Relaxed point defects in BaAl3Si (I4mm)

Each is one defect in a periodic cell, named by the atoms that it adds and removes. Nearby atoms may have rearranged, and its site needn't be the most stable one. Unless it was free, the lattice is the bulk crystal's, which may come from another functional.

One Ba vacancy (Al30Ba9Si10), relaxed in PBEsol:
49
Lattice="-9.0526 4.5263 0 -6.7894 -6.7894 -5.3236 -11.3157 -6.7894 5.3236" pbc="T T T"
Si -13.585 -4.517 -4.053
Si -9.05 -4.525 -4.05
Al -8.965 -6.785 -2.779
Al -6.788 -4.601 -2.776
Al -15.839 -4.46 -2.773
Al -13.647 -2.259 -2.772
Al -11.329 -9.083 -2.724
Al -18.124 -6.806 -2.717
Al -13.571 -6.789 -2.72
Al -11.318 -4.514 -2.719
Al -9.067 -2.248 -2.712
Al -11.308 0.044 -2.699
Al -15.883 -11.365 -1.275
Al -20.382 -6.81 -1.298
Al -15.845 -6.772 -1.332
Al -11.275 -6.801 -1.348
Al -15.835 -2.264 -1.258
Al -6.779 -2.289 -1.341
Al -11.353 -2.247 -1.319
Al -11.253 2.321 -1.258
Ba -22.623 -9.063 0.007
Ba -18.102 -9.054 0.024
Ba -13.59 -9.061 -0.011
Ba -18.101 -4.528 -0.014
Ba -13.58 -4.532 -0.01
Ba -9.06 -4.528 -0.02
Ba -13.573 0.009 -0.013
Ba -9.053 -0.007 0.011
Ba -4.54 0.009 0.009
Si -11.321 -6.79 1.206
Si -15.838 -11.314 1.276
Si -20.366 -6.766 1.285
Si -15.825 -6.788 1.268
Si -15.861 -2.262 1.298
Si -11.319 -2.279 1.27
Si -6.798 -2.262 1.257
Si -11.318 2.269 1.283
Al -15.789 -9.041 2.627
Al -18.097 -6.765 2.622
Al -13.532 -6.789 2.613
Al -11.315 -4.572 2.617
Al -20.36 -4.472 2.619
Al -15.84 -4.535 2.635
Al -18.167 -2.266 2.616
Al -13.575 -2.293 2.618
Al -9.059 -2.292 2.62
Al -15.868 0.008 2.617
Al -13.539 -4.572 4.047
Al -18.137 -4.486 4.046

One Al vacancy (Al29Ba10Si10), relaxed in PBEsol:
49
Lattice="-9.0526 4.5263 0 -6.7894 -6.7894 -5.3236 -11.3157 -6.7894 5.3236" pbc="T T T"
Ba -6.79 -6.723 -5.206
Si -9.151 -4.526 -4.063
Si -13.616 -4.491 -4.045
Al -11.331 -9.065 -2.731
Al -18.099 -6.798 -2.709
Al -13.586 -6.784 -2.721
Al -9.069 -6.739 -2.717
Al -15.852 -4.546 -2.675
Al -11.353 -4.527 -2.737
Al -9.07 -2.314 -2.719
Al -13.557 -2.213 -2.71
Al -11.266 0.01 -2.724
Al -6.795 -2.367 -1.37
Al -15.838 -2.177 -1.367
Al -15.798 -11.312 -1.283
Al -20.359 -6.806 -1.303
Al -15.844 -6.829 -1.287
Al -11.316 -6.795 -1.311
Al -11.313 -2.266 -1.296
Al -11.303 2.277 -1.282
Ba -22.626 -9.051 -0.03
Ba -13.54 -9.044 -0.015
Ba -18.1 -4.534 -0.004
Ba -13.583 -4.535 0.006
Ba -9.057 -4.529 -0.041
Ba -13.569 0.002 -0.045
Ba -9.056 0.005 0.003
Ba -4.564 -0.008 -0.027
Ba -18.098 -9.119 0.115
Si -15.841 -2.27 1.226
Si -6.799 -2.246 1.225
Si -15.731 -11.308 1.27
Si -20.335 -6.818 1.279
Si -15.834 -6.819 1.294
Si -11.299 -6.781 1.277
Si -11.315 -2.263 1.283
Si -11.318 2.296 1.293
Al -15.814 -9.093 2.619
Al -18.11 -6.78 2.643
Al -13.551 -6.787 2.619
Al -20.368 -4.509 2.612
Al -15.854 -4.528 2.596
Al -11.297 -4.523 2.64
Al -13.579 -2.266 2.604
Al -9.05 -2.282 2.605
Al -18.099 -2.24 2.601
Al -15.826 0.005 2.569
Al -18.118 -4.492 4.027
Al -13.6 -4.526 4.031

One Si vacancy (Al30Ba10Si9), relaxed in PBEsol:
49
Lattice="-9.0526 4.5263 0 -6.7894 -6.7894 -5.3236 -11.3157 -6.7894 5.3236" pbc="T T T"
Si -9.05 -4.523 -4.054
Si -13.578 -4.53 -4.037
Al -11.321 -9.088 -2.717
Al -18.14 -6.791 -2.71
Al -13.563 -6.806 -2.721
Al -8.953 -6.782 -2.703
Al -6.792 -4.613 -2.701
Al -11.313 -4.531 -2.718
Al -15.841 -4.428 -2.702
Al -13.67 -2.256 -2.707
Al -9.06 -2.261 -2.704
Al -11.316 0.011 -2.724
Al -15.816 -11.339 -1.317
Al -20.407 -6.822 -1.285
Al -15.852 -6.77 -1.327
Al -11.282 -6.811 -1.314
Al -11.349 -2.257 -1.315
Al -6.779 -2.28 -1.314
Al -11.301 2.28 -1.316
Al -15.84 -2.26 -1.09
Ba -22.641 -9.045 0.014
Ba -18.123 -9.046 0.014
Ba -13.577 -9.046 -0.005
Ba -13.551 -4.553 -0.024
Ba -18.125 -4.546 -0.018
Ba -9.081 -4.501 -0.013
Ba -13.553 0.027 -0.043
Ba -9.055 -0.006 0.023
Ba -4.509 0.004 0.006
Si -15.851 -11.303 1.264
Si -20.356 -6.785 1.298
Si -11.257 -6.785 1.295
Si -15.843 -6.727 1.27
Si -11.37 -2.251 1.286
Si -6.784 -2.316 1.281
Si -11.311 2.269 1.269
Al -15.845 -4.382 2.54
Al -17.943 -2.276 2.54
Al -13.724 -2.245 2.54
Al -15.825 -0.142 2.536
Al -15.831 -9.027 2.589
Al -18.086 -6.771 2.629
Al -13.582 -6.761 2.601
Al -20.333 -4.525 2.624
Al -11.316 -4.506 2.623
Al -9.061 -2.274 2.606
Al -18.059 -4.502 4.037
Al -13.603 -4.489 4.009
Ba -20.353 -2.262 5.303
